Relaxed crystal structures

CsC6O3NH4 (P21/c), relaxed in r2SCAN:
{"group": "P2_1/c", "cell": {"a": 8.142, "b": 7.675, "c": 12.331, "beta": 91.33}, "sites": [["Cs", "4e", 0.0109, 0.1502, 0.1259], ["C", "4e", 0.2072, 0.6425, 0.131], ["C", "4e", 0.2678, 0.1583, 0.3831], ["C", "4e", 0.342, 0.018, 0.3364], ["C", "4e", 0.3641, 0.2027, 0.9289], ["C", "4e", 0.3932, 0.639, 0.1248], ["C", "4e", 0.4858, -0.0055, 0.6672], ["O", "4e", 0.1394, 0.507, 0.1644], ["O", "4e", 0.1387, 0.7164, 0.605], ["O", "4e", 0.3052, 0.0707, 0.9731], ["N", "4e", 0.4678, 0.7216, 0.5794], ["H", "4e", 0.1353, 0.17, 0.3864], ["H", "4e", 0.2674, 0.5842, 0.7997], ["H", "4e", 0.3962, 0.622, 0.5479], ["H", "4e", 0.4241, 0.1038, 0.7032]]}

CsNO2 (P3121), relaxed in r2SCAN:
{"group": "P3_121", "cell": {"a": 5.479, "c": 11.212}, "sites": [["Cs", "3a", 0.3426, 0, "1/3"], ["N", "3b", 0.4412, 0, "5/6"], ["O", "6c", 0.2184, -0.2031, 0.8737]]}

CsNO2 (P3121), relaxed in r2SCAN:
{"group": "P3_121", "cell": {"a": 5.818, "c": 8.415}, "sites": [["Cs", "3a", 0.3072, 0, "1/3"], ["N", "3b", 0.4339, 0, "5/6"], ["O", "6c", 0.3275, 0.0155, 0.9596]]}

Cs2C2O4 (Pbam), relaxed in r2SCAN:
{"group": "Pbam", "cell": {"a": 11.84, "b": 6.54, "c": 3.867}, "sites": [["Cs", "4h", 0.8471, 0.4037, 0.5], ["C", "4g", 0.0561, 0.0668, 0], ["O", "4g", 0.0446, 0.2577, 0], ["O", "4g", 0.1482, 0.971, 0]]}

Cs8(NO2)(N3)7 (Pmm2), relaxed in r2SCAN:
{"group": "Pmm2", "cell": {"a": 9.18, "b": 9.225, "c": 8.158}, "sites": [["Cs", "4i", 0.2465, 0.2457, 0], ["Cs", "4i", 0.247, 0.2489, 0.4993], ["O", "2e", 0.1162, 0, 0.2683], ["N", "1a", 0, 0, 0.1867], ["N", "1a", 0, 0, 0.7471], ["N", "1b", 0, 0.5, 0.248], ["N", "1b", 0, 0.5, 0.7517], ["N", "1c", 0.5, 0, 0.2505], ["N", "1c", 0.5, 0, 0.7483], ["N", "1d", 0.5, 0.5, 0.247], ["N", "1d", 0.5, 0.5, 0.752], ["N", "2e", 0.3717, 0, 0.7483], ["N", "2f", 0.1283, 0.5, 0.7517], ["N", "2f", 0.3717, 0.5, 0.247], ["N", "2g", 0, 0.1276, 0.7472], ["N", "2g", 0, 0.3724, 0.2481], ["N", "2h", 0.5, 0.1277, 0.2504], ["N", "2h", 0.5, 0.3723, 0.7519]]}

Cs8(N3)7(OH) (Pmm2), relaxed in r2SCAN:
{"group": "Pmm2", "cell": {"a": 8.108, "b": 9.286, "c": 9.266}, "sites": [["Cs", "4i", 0.2413, 0.237, 0], ["Cs", "4i", 0.2567, 0.2596, 0.4987], ["O", "1a", 0, 0, 0.0802], ["N", "1a", 0, 0, 0.7259], ["N", "1b", 0, 0.5, 0.2568], ["N", "1b", 0, 0.5, 0.6206], ["N", "1b", 0, 0.5, 0.748], ["N", "1b", 0, 0.5, 0.8748], ["N", "1c", 0.5, 0, 0.2537], ["N", "1c", 0.5, 0, 0.6112], ["N", "1c", 0.5, 0, 0.7386], ["N", "1c", 0.5, 0, 0.8654], ["N", "1d", 0.5, 0.5, 0.121], ["N", "1d", 0.5, 0.5, 0.2475], ["N", "1d", 0.5, 0.5, 0.3753], ["N", "1d", 0.5, 0.5, 0.7475], ["N", "2g", 0, 0.1269, 0.7252], ["N", "2g", 0, 0.3732, 0.2568], ["N", "2h", 0.5, 0.1268, 0.2537], ["N", "2h", 0.5, 0.3731, 0.7472], ["H", "1a", 0, 0, 0.1842]]}

CsNO2 (P42/ncm), relaxed in r2SCAN:
{"group": "P4_2/ncm", "origin": 2, "cell": {"a": 6.009, "c": 8.801}, "sites": [["Cs", "4a", 0.75, 0.25, 0], ["N", "4e", 0.25, 0.25, 0.3125], ["O", "8i", 0.3755, 0.3755, 0.2374]]}

CsNO3 (R3m), relaxed in HSEsol:
{"group": "R3m", "cell": {"a": 5.851, "c": 10.361}, "sites": [["Cs", "3a", 0, 0, 0], ["N", "3a", 0, 0, 0.4497], ["O", "9b", 0.1222, -0.1222, 0.449]]}

Cs8(NO2)(N3)7 (P42cm), relaxed in r2SCAN:
{"group": "P4_2cm", "cell": {"a": 12.984, "c": 8.199}, "sites": [["Cs", "8e", 0.2416, -0.0016, 0.25], ["Cs", "8e", 0.2479, 0.4998, 0.2517], ["N", "2a", 0, 0, 0.9335], ["O", "4d", 0.0581, 0.0581, 0.0146], ["N", "2b", 0.5, 0.5, 0.0017], ["N", "4d", 0.5642, 0.5642, 0.0017], ["N", "4c", 0, 0.5, 0.0009], ["N", "8e", 0.0617, 0.5665, 0.0008], ["N", "4d", 0.2482, 0.2482, 0.0021], ["N", "8e", 0.3122, 0.1839, 0.0021], ["N", "4d", 0.251, 0.251, 0.4994], ["N", "4d", 0.3151, 0.3151, 0.5024], ["N", "4d", 0.1869, 0.1869, 0.4964]]}

Cs8(NO2)(N3)7 (Pc), relaxed in r2SCAN:
{"group": "Pc", "cell": {"a": 13.046, "b": 13.056, "c": 8.124, "beta": 90.11}, "sites": [["Cs", "2a", 0.244, 0.0027, 0.25], ["Cs", "2a", 0.7583, 0.0023, 0.2474], ["Cs", "2a", 0.0015, 0.2394, 0.2495], ["Cs", "2a", 0.0016, 0.7526, 0.249], ["Cs", "2a", 0.2504, 0.4998, 0.2481], ["Cs", "2a", 0.7531, 0.4996, 0.2492], ["Cs", "2a", 0.5019, 0.2486, 0.2483], ["Cs", "2a", 0.5019, 0.752, 0.2484], ["N", "2a", 0.02, 0.9812, 0.9362], ["O", "2a", 0.0587, 0.0613, -0.0046], ["O", "2a", 0.9449, 0.9444, 0.0129], ["N", "2a", 0.5019, 0.5, -0.0015], ["N", "2a", 0.5656, 0.5639, -0.0012], ["N", "2a", 0.4382, 0.436, -0.0018], ["N", "2a", 0.0017, 0.4999, -0.0013], ["N", "2a", 0.0635, 0.5656, -0.0029], ["N", "2a", 0.9399, 0.4341, 0.0004], ["N", "2a", 0.5018, -0.0001, -0.0016], ["N", "2a", 0.5679, 0.0614, -0.0011], ["N", "2a", 0.4357, 0.9384, -0.0021], ["N", "2a", 0.2502, 0.2481, -0.0022], ["N", "2a", 0.3142, 0.1844, -0.0035], ["N", "2a", 0.186, 0.3115, -0.0007], ["N", "2a", 0.7536, 0.7517, -0.0005], ["N", "2a", 0.817, 0.6874, -0.0011], ["N", "2a", 0.6904, 0.8162, 0], ["N", "2a", 0.2551, 0.7468, 0.0034], ["N", "2a", 0.3189, 0.6831, -0.0027], ["N", "2a", 0.1913, 0.8104, 0.0094], ["N", "2a", 0.7497, 0.2517, -0.0042], ["N", "2a", 0.8133, 0.1877, -0.0074], ["N", "2a", 0.6861, 0.3157, -0.0009]]}

Cs8(N3)7(OH) (Pmm2), relaxed in r2SCAN:
{"group": "Pmm2", "cell": {"a": 9.058, "b": 9.301, "c": 8.181}, "sites": [["Cs", "4i", 0.2268, 0.2319, 0.02], ["Cs", "4i", 0.26, 0.2635, 0.5226], ["O", "1a", 0, 0, 0.1262], ["H", "1a", 0, 0, 0.2441], ["N", "1a", 0, 0, 0.7268], ["N", "1b", 0, 0.5, 0.288], ["N", "1b", 0, 0.5, 0.7704], ["N", "1c", 0.5, 0, 0.2705], ["N", "1c", 0.5, 0, 0.7533], ["N", "1d", 0.5, 0.5, 0.2538], ["N", "1d", 0.5, 0.5, 0.7857], ["N", "2e", 0.37, 0, 0.7531], ["N", "2f", 0.1301, 0.5, 0.7709], ["N", "2f", 0.3699, 0.5, 0.2544], ["N", "2g", 0, 0.1265, 0.7262], ["N", "2g", 0, 0.3735, 0.288], ["N", "2h", 0.5, 0.1267, 0.2702], ["N", "2h", 0.5, 0.3734, 0.7851]]}
